Relaxed surfaces of Sc2Mo3O12 (Pbcn)

Miller indices refer to the conventional cell with roughly a = 13.3 Å, b = 9.6 Å, c = 9.7 Å. A slab's termination, or an adsorbate's site, needn't be the most stable one. Unless it was free, the lattice is the bulk crystal's, which may come from another functional.

A (010) slab (12 Mo, 48 O and 8 Sc atoms), relaxed in r2SCAN with the first 38 atoms held:
68
Lattice="9.6862 0 0 0 13.296 0 0 0 26.0716" pbc="T T F"
Sc 0.338 1.582 9.38
Sc 5.182 5.066 9.396
Sc 9.348 8.23 9.396
Sc 4.505 11.714 9.38
O 4.093 0.366 10.089
O 4.706 3.173 10.084
O 0.137 10.123 10.084
O 0.751 12.93 10.089
O 1.985 2.272 10.48
O 3.631 5.861 10.539
O 1.212 7.434 10.539
O 2.858 11.024 10.48
Mo 3.684 1.924 10.796
Mo 1.159 11.372 10.796
O 8.789 1.864 11.033
O 6.495 5.44 10.995
O 8.034 7.856 10.995
O 5.74 11.432 11.033
Mo 2.422 6.648 11.549
Mo 7.265 6.648 12.022
O 3.946 1.864 12.538
O 0.897 11.432 12.538
O 1.652 5.44 12.576
O 3.191 7.856 12.576
Mo 8.527 1.924 12.775
Mo 6.002 11.372 12.775
O 8.474 5.861 13.032
O 6.055 7.434 13.032
O 6.828 2.272 13.092
O 7.701 11.024 13.092
O 8.936 0.366 13.482
O 9.549 3.173 13.487
O 4.98 10.123 13.487
O 5.594 12.93 13.482
Sc 5.182 1.582 14.191
Sc 0.338 5.066 14.176
Sc 4.505 8.23 14.176
Sc 9.348 11.714 14.191
O 7.235 0.052 5.854
O 8.787 4.738 6.307
O 5.742 8.545 6.324
Mo 6.981 0.501 7.466
O 6.14 1.988 7.47
Mo 8.646 4.789 7.981
Mo 5.909 8.535 7.996
O 8.642 0.744 8.276
O 5.862 12.537 8.257
O 6.91 4.643 8.418
O 7.659 8.774 8.395
O 9.276 6.396 8.541
O 5.307 6.94 8.598
O 9.661 3.46 8.668
O 4.858 9.838 8.664
O 4.818 3.459 14.905
O 0.015 9.838 14.906
O 4.432 6.396 15.029
O 0.466 6.94 14.975
O 2.066 4.641 15.153
O 2.816 8.774 15.177
O 3.8 0.743 15.296
O 1.022 12.537 15.313
Mo 3.802 4.788 15.59
Mo 1.066 8.535 15.576
Mo 2.141 0.498 16.107
O 1.301 1.986 16.109
O 0.898 8.548 17.248
O 3.942 4.74 17.264
O 2.399 0.042 17.717

A (010) slab (12 Mo, 48 O and 8 Sc atoms), relaxed in r2SCAN with the first 19 atoms held:
68
Lattice="9.6862 0 0 0 13.296 0 0 0 26.0716" pbc="T T F"
O 7.235 0.052 5.854
O 8.787 4.738 6.307
O 5.742 8.545 6.324
Mo 6.981 0.501 7.466
O 6.14 1.988 7.47
Mo 8.646 4.789 7.981
Mo 5.909 8.535 7.996
O 8.642 0.744 8.276
O 5.862 12.537 8.257
O 6.91 4.643 8.418
O 7.659 8.774 8.395
O 9.276 6.396 8.541
O 5.307 6.94 8.598
O 9.661 3.46 8.668
O 4.858 9.838 8.664
Sc 0.338 1.582 9.38
Sc 5.182 5.066 9.396
Sc 9.348 8.23 9.396
Sc 4.505 11.714 9.38
O 0.023 10.251 9.701
O 4.849 3.103 9.932
O 3.943 0.321 10.04
O 3.237 5.495 10.046
O 0.951 12.995 10.03
O 2.096 2.427 10.137
O 1.585 7.861 10.118
O 2.753 10.867 10.136
Mo 3.706 1.958 10.625
Mo 1.125 11.331 10.553
O 8.912 1.846 11.109
O 6.145 5.667 11.093
Mo 2.405 6.643 11.084
O 8.347 7.638 11.065
O 5.545 11.402 11.167
O 1.227 5.778 12.074
Mo 7.252 6.657 12.069
O 3.566 7.452 12.14
O 0.907 11.193 12.305
O 3.826 2.002 12.392
Mo 8.58 1.846 12.849
Mo 5.889 11.395 12.905
O 8.21 5.6 13.077
O 6.303 7.731 13.074
O 6.864 2.033 13.183
O 7.606 11.19 13.225
O 9.083 0.294 13.493
O 9.499 3.174 13.588
O 5.417 12.941 13.58
O 4.968 10.098 13.702
Sc 0.454 5.095 13.85
Sc 4.376 8.136 13.889
Sc 9.585 11.586 14.014
Sc 4.906 1.645 14.062
O 2.288 4.679 14.557
O 2.596 8.578 14.702
O 4.973 3.529 14.812
O 9.572 9.7 14.767
O 4.579 6.454 14.943
O 0.304 6.777 14.926
O 1.202 12.315 15.233
O 3.557 0.986 15.264
Mo 3.885 4.839 15.369
Mo 0.945 8.399 15.398
Mo 1.98 0.471 16.096
O 0.882 1.777 16.065
O 3.693 4.746 17.036
O 1.018 8.495 17.074
O 2.289 0.072 17.71
